Relaxed surfaces of CaSi4Y3 (Pmmn)

Miller indices refer to the conventional cell with roughly a = 4.3 Å, b = 3.8 Å, c = 21.2 Å. A slab's termination, or an adsorbate's site, needn't be the most stable one. Unless it was free, the lattice is the bulk crystal's, which may come from another functional.

A (123) slab (12 Ca, 48 Si and 36 Y atoms), relaxed in r2SCAN:
96
Lattice="9.4735 0 0 -2.3967 21.9321 0 0 0 26.0651" pbc="T T F"
Y 2.58 15.826 7.7
Si 0.612 17.832 7.775
Y 4.496 10.623 8.245
Si 2.61 12.861 8.336
Si 5.201 16.827 8.25
Ca 3.227 19.156 8.385
Y 6.462 5.365 8.701
Si 7.162 11.578 8.735
Ca 8.462 0.141 8.849
Si 4.576 7.607 8.82
Y 5.287 13.956 9.084
Si -0.33 6.299 9.23
Y -1.483 16.484 9.179
Si 6.592 2.479 9.26
Si 6.03 18.738 9.493
Y 7.257 8.675 9.564
Si 1.616 1.074 9.66
Y 0.531 11.177 9.663
Y -0.215 3.378 10.017
Si -1.408 13.451 9.993
Si 1.347 17.239 9.962
Ca -0.572 19.813 9.981
Y 2.509 5.881 10.151
Ca 4.475 0.617 10.334
Si 0.567 8.17 10.469
Si 3.312 11.981 10.458
Y 1.371 14.368 10.723
Si 5.287 6.703 10.937
Si 2.527 2.879 10.982
Y 4.101 16.828 10.975
Y 3.343 9.071 11.209
Si 2.132 19.165 11.243
Si 7.259 1.445 11.321
Y 6.099 11.519 11.484
Si 6.877 17.757 11.638
Y 5.326 3.764 11.68
Si 4.144 13.966 11.767
Ca 4.891 20.243 11.9
Y 8.072 6.21 11.972
Si -0.598 12.416 12.146
Si 6.122 8.659 12.252
Ca 0.58 0.818 12.442
Y 6.911 14.839 12.388
Si 1.379 7.108 12.635
Y 0.158 17.29 12.648
Si 8.099 3.305 12.735
Y -0.584 9.529 12.88
Si -1.786 19.602 13.009
Si 3.346 1.908 13.056
Y 2.144 11.981 13.185
Si 2.934 18.205 13.33
Y 1.402 4.22 13.418
Si 0.181 14.402 13.43
Ca 0.98 20.692 13.623
Y 4.122 6.671 13.677
Si 4.912 12.851 13.813
Si 2.158 9.094 13.919
Y 2.961 15.3 14.093
Ca 6.143 1.267 14.166
Si 6.89 7.544 14.298
Si 4.157 3.753 14.427
Y 5.708 17.746 14.385
Y 4.935 9.991 14.581
Si 3.775 20.065 14.744
Si 8.902 2.344 14.822
Y 7.69 12.439 14.856
Y 6.932 4.682 15.09
Si 5.746 14.807 15.128
Si -0.967 18.631 15.083
Y 0.189 7.142 15.342
Si 7.721 9.529 15.607
Si 0.993 13.34 15.596
Ca 6.558 20.893 15.731
Y -0.949 15.629 15.914
Y 1.775 18.132 16.048
Ca 2.132 1.697 16.084
Si 0.213 4.271 16.103
Si 2.968 8.059 16.072
Y 1.029 10.333 16.402
Si -0.056 20.436 16.405
Y 3.776 12.835 16.501
Si 5.003 2.772 16.572
Si 1.89 15.211 16.835
Si 4.441 19.031 16.805
Y 3.043 5.026 16.886
Y 5.747 7.554 16.981
Si 6.458 13.903 17.245
Ca 2.571 21.369 17.216
Si 3.871 9.932 17.33
Y 4.572 16.145 17.364
Ca 7.807 2.354 17.68
Si 8.423 8.649 17.729
Si 5.832 4.683 17.815
Y 6.537 10.887 17.82
Si 0.948 3.678 18.29
Y 8.453 5.684 18.365
